Relaxed surfaces of TeSr12Al14O32 (I-4)

Miller indices refer to the conventional cell with roughly a = 12.3 Å, c = 12.3 Å. A slab's termination, or an adsorbate's site, needn't be the most stable one. Unless it was free, the lattice is the bulk crystal's, which may come from another functional.

A (100) slab (28 Al, 64 O, 24 Sr and 2 Te atoms), relaxed in r2SCAN with the first 49 atoms held:
118
Lattice="12.3199 0 0 0 12.4686 0 0 0 27.6008" pbc="T T F"
O 11.593 9.908 11.667
O 11.852 2.811 11.813
O 6.715 6.41 11.777
O 4.396 10.362 11.852
O 1.877 11.414 11.999
Sr 1.676 1.484 12.111
Al 5.939 4.821 12.121
Al 0.134 4.432 12.203
Al 10.763 1.53 12.341
Sr 10.984 7.673 12.292
Al 7.717 7.764 12.333
Sr 7.496 1.438 12.382
Al 6.026 10.666 12.471
Sr 4.484 7.718 12.563
Al 0.221 11.055 12.553
O 4.283 5.18 12.675
O 1.764 4.128 12.821
O 11.765 0.176 12.897
O 6.628 9.045 12.861
O 6.887 3.673 13.007
O 11.419 5.386 13.2
O 8.902 7.289 13.54
O 9.724 2.106 13.653
Sr 9.014 4.751 13.741
Al 3.076 4.705 13.86
Sr 3.125 11.03 14.081
O 5.728 11.425 14.07
O 0.609 10.473 14.202
O 2.217 0.849 14.516
O 3.75 8.795 14.69
O 11.105 8.23 14.808
O 3.604 3.423 14.949
O 2.52 6.059 14.862
O 7.507 1.044 14.984
Al 9.456 7.648 15.196
Al 9.106 1.802 15.282
Al 6.16 0 15.417
Sr 0 0.205 15.417
Sr 6.16 3.226 15.417
Sr 0 6.03 15.417
Te 6.16 6.234 15.417
Sr 6.16 9.242 15.417
Al 0 9.351 15.417
Al 3.214 1.802 15.551
Al 2.864 7.648 15.638
O 4.813 1.044 15.849
O 8.716 3.423 15.885
O 9.8 6.059 15.972
O 1.215 8.23 16.026
Te 12.153 12.19 7.409
Sr 9.261 4.819 7.722
O 11.653 5.112 8.097
O 6.946 4.301 8.172
Al 9.939 11.361 8.152
O 8.465 7.052 8.457
O 4.979 1.987 8.646
O 9.855 2.723 8.738
O 8.672 12.37 8.688
O 1.295 7.321 8.914
O 9.824 9.805 8.881
Sr 12.124 3.03 9.126
Al 6.23 3.16 9.232
Al 3.521 1.476 9.332
Al 12.232 6.221 9.26
Sr 6.355 6.325 9.262
Sr 6.242 12.31 9.261
Al 9.423 8.087 9.41
Sr 0.054 9.515 9.356
Al 8.988 1.5 9.519
Al 2.741 7.985 9.481
O 11.055 7.463 9.754
O 2.544 9.651 9.778
O 7.31 1.918 9.927
O 2.271 2.461 9.876
O 3.685 12.338 9.903
O 4.017 7.053 10.035
O 5.489 4.174 10.493
Sr 3.011 4.756 10.61
O 0.473 5.219 10.627
Al 3.118 10.939 10.831
O 8.747 8.411 11.028
O 9.672 0.936 11.077
Sr 9.311 10.852 11.289
O 7.003 11.617 11.402
O 8.547 8.776 16.108
O 10.122 0.857 16.277
O 11.755 10.478 16.622
O 6.625 11.401 16.692
Al 9.275 4.703 17.007
O 2.585 2.224 17.139
Sr 3.292 4.75 17.186
O 3.425 7.228 17.24
Sr 9.234 10.967 17.165
O 0.538 0.331 17.748
O 0.915 5.444 17.712
O 5.503 3.692 17.8
O 10.685 4.022 17.803
O 5.612 9.04 17.78
Al 6.368 5.155 18.067
O 8.092 5.209 18.175
Al 12.305 4.16 18.277
Sr 7.797 7.881 18.344
Al 6.288 10.62 18.321
Al 12.214 11.175 18.253
Sr 4.79 1.339 18.548
Al 1.65 1.479 18.476
Al 4.544 7.84 18.502
Sr 10.702 1.423 18.598
Sr 1.443 7.957 18.615
O 5.641 6.484 18.874
O 7.845 10.116 18.866
O 10.697 11.653 18.921
O 0.519 2.752 19.037
O 1.055 10.194 19.032
O 5.206 11.622 19.179
O 2.772 0.83 19.58
O 3.463 8.469 19.68
Sr 3.117 10.883 20.034

A (130) slab (42 Al, 96 O, 36 Sr and 3 Te atoms), relaxed in r2SCAN with the first 71 atoms held:
177
Lattice="12.4686 0 0 -6.2343 19.4795 0 0 0 28.3726" pbc="T T F"
Sr -1.484 13.406 12.081
O -2.561 15.656 12.104
Al 1.414 6.953 12.232
O 1.054 13.576 12.236
O 2.811 15.948 12.161
O 5.19 3.06 12.343
Al 4.432 16.643 12.34
Al 8.037 6.648 12.425
O 8.341 12.76 12.389
O 4.128 18.384 12.412
O 7.278 5.037 12.648
Al -1.414 16.835 12.645
O -0.176 7.524 12.859
O 4.239 9.546 12.881
Sr -4.796 15.276 12.89
Al 10.939 0.478 12.982
Al 1.53 15.082 13.006
O 9.657 6.468 13.119
O 7.083 7.921 13.092
Sr 4.796 0.594 13.177
O 0.176 16.208 13.216
O 2.561 6.412 13.412
O -0.849 11.296 13.354
Te 0 3.896 13.484
Sr 3.008 3.896 13.484
Al 6.234 3.896 13.484
Sr 9.46 3.896 13.484
O 2.561 1.38 13.556
O 5.386 15.976 13.614
O 9.657 1.323 13.849
Sr 4.796 7.197 13.791
O 6.41 11.063 13.752
O 0.849 19.35 13.876
Al -1.53 7.314 13.986
Al 7.764 12.19 13.962
O 12.293 0.268 14.109
Sr 1.438 11.995 14.078
O -1.996 17.725 14.087
O 7.278 2.755 14.32
Al 4.821 10.436 14.323
Al 8.037 1.144 14.543
O 5.19 4.732 14.625
O -2.106 8.887 14.556
Al -1.802 10.629 14.628
O 2.106 14.511 14.579
Al 1.414 0.839 14.736
O 7.289 13.696 14.732
O -3.423 11.323 14.807
O 3.673 11.615 14.863
Sr 4.751 13.865 14.887
Sr 7.718 9.195 15.202
O -4.239 16.187 15.239
O 5.18 9.04 15.372
Al -3.117 17.532 15.432
Sr 0.205 17.532 15.432
Sr 6.03 17.532 15.432
O -1.054 6.544 15.492
O -4.239 18.876 15.625
Sr 1.484 6.389 15.662
Sr 10.985 1.718 15.977
O 9.908 3.968 16
O 1.054 1.888 16.132
O 2.811 4.26 16.057
Al 7.648 14.745 16.128
Al 4.432 4.955 16.236
O -1.044 10.852 16.239
O 8.341 1.072 16.284
O 4.128 6.696 16.308
Al 1.802 14.44 16.321
Al -1.414 5.148 16.541
O 1.044 12.829 16.544
O 5.366 10.399 7.645
Te -0.454 14.306 7.745
Sr 7.649 10.448 7.976
Sr 4.709 5.459 8.086
O 3.98 7.721 8.31
O 9.031 8.305 8.332
O 7.108 5.924 8.421
O -2.028 10.754 8.455
O 2.339 5.154 8.618
Al -1.975 9.072 8.712
Al 4.924 9.099 8.713
O 4.989 14.696 8.727
O -5.116 16.549 8.731
Sr 1.772 7.435 8.97
Sr 4.661 12.309 8.968
Al -4.528 18.105 8.965
Al 7.738 7.352 9.132
Al -1.391 12.286 9.088
O -2.806 18.051 9.162
Sr 2.769 15.451 9.287
O 6.552 8.623 9.377
Sr -2.937 15.435 9.435
O 5.445 3.585 9.515
O -5.394 19.412 9.486
O -0.754 8.285 9.58
Al 6.184 15.503 9.634
O 2.579 17.867 9.7
O 2.604 13.113 9.812
Sr 4.693 18.747 9.891
O 0.258 3.337 10.032
Sr 7.631 4.329 10.024
Al 1.637 4.466 10.024
O 7.054 11.634 9.981
O -2.775 12.993 9.99
O 4.222 9.947 10.167
Al -1.849 18.951 10.22
O -0.203 11.95 10.364
O 7.405 14.5 10.464
Al 8.042 12.865 10.649
O 4.16 1.09 10.655
Al 4.465 2.898 10.708
O 8.418 6.792 10.706
O 1.015 5.903 10.887
Sr -1.504 6.222 10.871
Al 1.445 12.486 10.859
O 5.405 16.537 10.851
O 2.837 3.523 10.979
O 9.932 3.896 10.987
Al 11.399 3.014 11.074
Sr 1.492 1.449 11.2
O 2.025 8.384 11.363
O 11.345 1.301 11.471
Al 3.135 9.746 11.513
Sr -0.128 9.761 11.542
Sr 6.404 9.815 11.478
O -1.022 18.134 11.469
O 1.988 11.053 11.801
Sr 1.639 18.1 11.753
O 6.012 15.296 16.638
Sr 7.667 3.531 16.721
O -2.012 17.389 16.787
Al 4.686 8.255 16.877
Al 1.548 3.372 16.954
O 3.43 14.243 17.014
O 0.854 15.713 16.99
O 0.17 4.516 17.073
Sr -1.474 8.439 17.079
O -3.627 14.172 17.184
Sr 3.241 11.738 17.392
Al -0.098 11.796 17.396
O 5.469 19.001 17.428
O 5.416 4.353 17.544
O 8.688 9.295 17.502
Sr -3.325 11.925 17.542
O 0.274 18.765 17.618
O 3.388 9.132 17.666
Al 7.804 0.406 17.831
O 10.409 6.074 17.919
O 0.832 7.606 17.931
O 6.078 7.994 17.941
Al 4.828 14.926 17.89
Sr 1.655 0.334 17.964
Al 1.728 9.033 18.032
Sr -1.557 15.037 17.957
O 1.032 10.568 18.107
Al -1.357 18.245 18.233
Al 4.283 18.15 18.279
Al 7.696 8.294 18.417
O -1.223 12.639 18.368
O 2.063 2.839 18.524
O 3.898 0.141 18.636
O 4.234 16.472 18.565
O 2.805 18.913 18.635
O 7.351 1.83 18.757
Sr 4.377 2.411 18.988
Sr 1.371 16.828 19.007
O 8.263 4.452 19.129
Te 5.8 12.771 19.076
Sr 0.095 5.537 19.339
O -0.907 16.953 19.313
Sr 6.028 5.806 19.387
Al 9.455 5.781 19.402
O 8.203 7.091 19.494
Al 7.361 3.164 19.799
O 5.929 3.661 20.516
O 10.68 5.519 20.545

A (110) slab (28 Al, 64 O, 24 Sr and 2 Te atoms), relaxed in r2SCAN with the first 67 atoms held:
118
Lattice="10.7124 0 0 -3.4562 10.1396 0 0 0 33.5242" pbc="T T F"
O 7.443 1.044 12.079
O 1.997 4.953 12.114
Sr 8.971 3.071 12.301
Al -1.678 6.986 12.547
O 3.294 0.792 12.658
Sr 5.304 2.102 12.669
O -0.662 5.55 12.741
O 4.762 5.542 12.726
O 7.359 6.609 12.944
Al 0.808 4.872 13.456
Al 7.868 0.298 13.642
O 0.435 3.145 13.606
O 6.908 3.766 13.619
Al 6.294 5.379 13.646
O -1.147 8.271 13.649
O 4.798 8.75 13.686
Al -0.865 10.024 13.954
O 9.041 1.412 14.434
O 6.357 0.663 14.534
Sr 3.488 6.939 14.558
O 1.111 0.501 14.734
Al 0.012 1.872 14.749
Sr 7.07 8.448 14.671
O 1.385 5.631 14.893
O 5.889 6.042 15.235
O 0.199 9.978 15.395
Al 5.356 0 15.823
Sr 7.289 2.701 15.823
Sr -0.033 7.438 15.823
O 2.296 8.477 16.252
O 0.19 2.454 16.411
O -2.201 8.198 16.754
Al 5.396 5.685 16.898
O 3.744 6.283 16.913
Sr 2.087 4.348 16.976
Sr 1.814 0.47 17.089
O 5.661 1.161 17.113
O 5.504 3.943 17.213
Al 2.683 7.485 17.692
O 3.106 2.295 17.961
Al 4.828 2.473 18.005
Al -0.568 2.623 18.001
O 8.421 2.684 18.028
O 6.465 6.497 18.041
O 1.114 6.653 17.998
Al 7.979 7.406 18.191
O 0.254 4.028 18.703
O 0.082 1.225 18.921
O -1.618 6.234 18.906
Sr 7.362 0.629 18.978
O 3.315 8.443 18.989
Al 0.07 5.736 19.1
Sr 7.097 4.412 19.346
O 7.672 8.558 19.532
O 5.671 2.311 19.568
Al 0 0 20.179
Sr 1.878 2.624 20.179
Te 3.628 5.07 20.179
Sr 5.379 7.516 20.179
O 0.358 6.113 20.791
O 5.625 10.023 20.826
Sr 1.887 8.141 21.012
Al 5.407 1.916 21.259
O 1.134 0.473 21.437
O 6.922 5.861 21.369
Sr -1.78 7.171 21.381
O 6.423 0.48 21.452
O 3.89 7.573 7.759
O 0.068 1.261 8.036
Sr 5.23 5.621 8.138
Sr 5.395 9.315 8.079
O 4.908 3.395 8.206
Al 1.54 0.624 8.644
O -1.607 9.081 8.568
O 6.696 7.402 9.156
O 8.226 1.416 9.283
O 2.829 1.501 9.337
Al 9.852 1.951 9.342
Al 3.061 7.629 9.286
Al 4.387 2.433 9.475
O 1.382 7.625 9.607
Al -2.532 8.081 9.645
O 3.843 9.061 10.071
O 5.429 1.171 10.223
O -0.356 3.322 10.229
O 3.793 6.226 10.193
Sr 0.332 5.679 10.299
Al 7.094 0.64 10.385
Sr 0.282 9.471 10.526
O -1.474 7.336 10.815
O 4.004 3.414 10.953
Te 0.039 0.007 11.225
Al 3.648 5.041 11.47
Sr 5.399 7.653 11.476
Sr 1.861 2.459 11.6
O 3.719 1.544 21.509
Al 4.461 9.958 22.186
O 1.218 3.643 22.339
Al 0.735 5.308 22.345
O 4.082 8.164 22.265
O -0.159 8.835 22.275
Al 2.694 0.327 22.358
O 5.921 3.174 22.394
Al 6.323 4.929 22.761
Al 3.688 6.54 22.775
O -0.732 5.76 23.148
O 1.986 6.418 23.073
Sr 3.382 3.263 23.372
O 8.525 0.661 23.53
O 4.763 5.444 23.468
Sr 0.063 1.746 23.63
O 2.437 1.085 23.901
O 7.446 4.828 24.062
Sr 7.458 2.473 24.529
Sr 0.105 7.691 24.541
Al -1.577 5.063 24.598
O 9.554 3.363 24.824
O -1.181 6.333 25.693

A (310) slab (42 Al, 96 O, 36 Sr and 3 Te atoms), relaxed in r2SCAN with the first 72 atoms held:
177
Lattice="12.4686 0 0 -6.2343 19.4795 0 0 0 28.5457" pbc="T T F"
Al 8.037 6.988 11.952
O 8.23 12.674 12.022
O -1.996 14.595 12.024
O 5.18 3.195 12.097
Al -1.414 16.283 12.178
Al 4.432 16.642 12.206
Sr 7.718 3.238 12.323
Al 1.414 6.959 12.311
O 1.054 8.706 12.31
O -0.176 6.115 12.392
Sr -1.484 8.479 12.352
O 10.362 3.939 12.464
O 7.083 5.69 12.57
Al 0 0 13.011
Sr 3.226 0 13.011
Te 6.234 0 13.011
Sr 9.242 0 13.011
O 11.425 1.415 13.026
O 2.106 11.142 12.967
O 5.19 18.065 12.995
O 8.341 8.338 13.054
O 0.849 13.79 13.451
O 6.059 13.365 13.629
O 4.128 15.54 13.557
O 7.289 10.774 13.711
Sr 4.751 11 13.669
Al 7.648 12.52 13.71
Sr 1.484 16.242 13.698
Al 10.666 2.837 13.815
Al 4.821 3.197 13.843
O -1.054 16.284 13.924
O 4.239 4.884 13.997
O 1.996 6.805 13.999
Al 1.802 12.492 14.069
O 9.045 2.277 14.262
Sr -1.438 13.915 14.45
O -5.19 19.464 14.425
O 3.673 2.057 14.462
Al 7.764 9.255 14.454
Al 4.705 14.14 14.473
O 3.423 12.94 14.63
O 6.41 3.278 14.688
Sr 1.438 9.231 14.68
O -0.849 8.232 14.805
O -3.673 13.14 14.85
Sr -0.205 5.844 14.958
Al 3.117 5.844 14.958
Sr 6.439 5.844 14.958
O -0.849 3.456 15.112
O 2.561 18.028 15.067
Sr 1.438 2.457 15.237
O 6.41 8.41 15.229
O -2.811 18.228 15.287
Al -1.53 17.027 15.444
Al 7.764 2.433 15.463
O 3.673 9.631 15.454
O 1.044 11.703 15.492
Sr 4.796 17.253 15.467
O 9.045 9.411 15.655
Al -4.432 18.675 15.848
O 1.996 4.882 15.918
O 4.239 6.804 15.92
O 5.18 14.883 15.993
Al 4.821 8.491 16.074
Al -1.802 8.85 16.102
Sr 4.751 0.688 16.248
O 7.289 0.914 16.206
Sr -4.751 14.925 16.219
Al 1.414 18.647 16.207
O -0.176 17.802 16.288
O -2.106 15.627 16.36
O -5.386 17.378 16.466
O 2.711 5.767 7.98
Te -0.23 9.768 7.979
O 7.601 8.19 8.225
Al 4.168 5.217 8.593
Sr 9.692 7.868 8.885
Sr 2.469 7.986 8.927
O 5.43 6.225 9.073
Al 6.271 7.793 9.189
O 4.863 8.926 9.237
O -4.06 18.914 9.176
Sr 1.337 4.45 9.58
Sr -1.794 18.842 9.584
O 4.028 3.891 9.675
O 0.941 18.589 9.725
O 5.915 1.645 9.782
O 0.787 2.141 9.796
O -1.02 4.663 10.005
Al -1.405 10.923 10.056
Al 1.749 0.776 10.199
Al 4.36 10.194 10.237
O -2.013 12.583 10.151
O -4.29 14.676 10.194
Al 7.259 0.747 10.32
O 2.676 10.112 10.4
Sr -4.823 16.999 10.448
Sr 11.039 2.348 10.461
Al 4.598 2.497 10.581
O -2.545 9.702 10.571
O 3.376 1.279 10.832
O 8.714 1.429 10.908
O 6.882 7.794 10.87
O 2.446 6.454 11.016
Al -3.153 13.659 10.997
Sr 6.157 13.747 11.013
O 5.426 15.987 10.996
Al 1.238 17.508 11.006
Sr 0.053 13.545 11.111
Sr 7.709 10.204 11.248
O -0.076 11.078 11.246
O 5.342 11.214 11.162
O 9.662 6.576 11.333
O 0.208 16.182 11.379
Al -1.529 5.333 11.503
Sr 4.844 5.737 11.547
O -2.472 17.481 11.526
Al 1.426 10.277 11.602
O -5.153 19.438 11.668
O 2.77 17.267 11.776
Sr -3.134 11.642 16.797
O 8.292 3.4 16.884
O -1.035 10.256 16.91
Al -0.001 11.707 16.919
O -1.128 13.062 16.862
O 2.073 0.56 16.973
Sr 3.158 11.729 16.969
Te 6.312 11.797 17.139
O -0.289 5.439 17.435
O -2.183 7.703 17.389
Sr 10.879 3.311 17.456
O 6.965 5.968 17.469
Al 1.36 4.806 17.604
Sr 7.728 8.413 17.631
Al 8.241 4.913 17.696
Al -1.797 14.504 17.714
Al 4.753 14.861 17.732
O 1.004 3.003 17.792
O 5.225 8.584 17.789
O 4.302 16.575 17.889
O 2.114 18.536 17.856
O -3.468 13.931 18.146
Al 1.294 1.395 18.223
O 1.019 11.769 18.319
Sr 4.526 6.234 18.426
Al -1.456 6.414 18.372
O 3.647 13.738 18.396
O 5.462 0.401 18.543
O 9.69 5.207 18.492
Sr 7.591 1.267 18.612
O 6.386 14.923 18.593
O 2.325 5.501 18.804
Sr 6.412 17.336 18.832
Sr -0.175 17.478 18.838
Al 7.472 13.577 18.892
O -0.807 15.163 18.922
Al 3.075 17.429 18.868
O 10.043 1.786 19.118
O 8.74 10.177 19.077
O 3.385 10.491 19.102
O 0.266 0.507 19.249
Al 4.581 9.213 19.353
Sr -1.338 9.407 19.431
Al 11.009 0.507 19.538
Sr 1.376 14.188 19.522
Al 7.311 10.918 19.672
O 1.907 16.529 19.715
O -0.792 7.131 19.761
Al 1.775 10.976 19.783
O 4.314 18.388 19.79
O 3.936 7.781 20.061
O 0.834 9.62 20.245
O 5.909 10.071 20.167
Sr 1.577 7.36 20.319
Sr 4.493 12.343 20.312
O 7.267 12.571 20.268
O 2.22 12.322 20.793
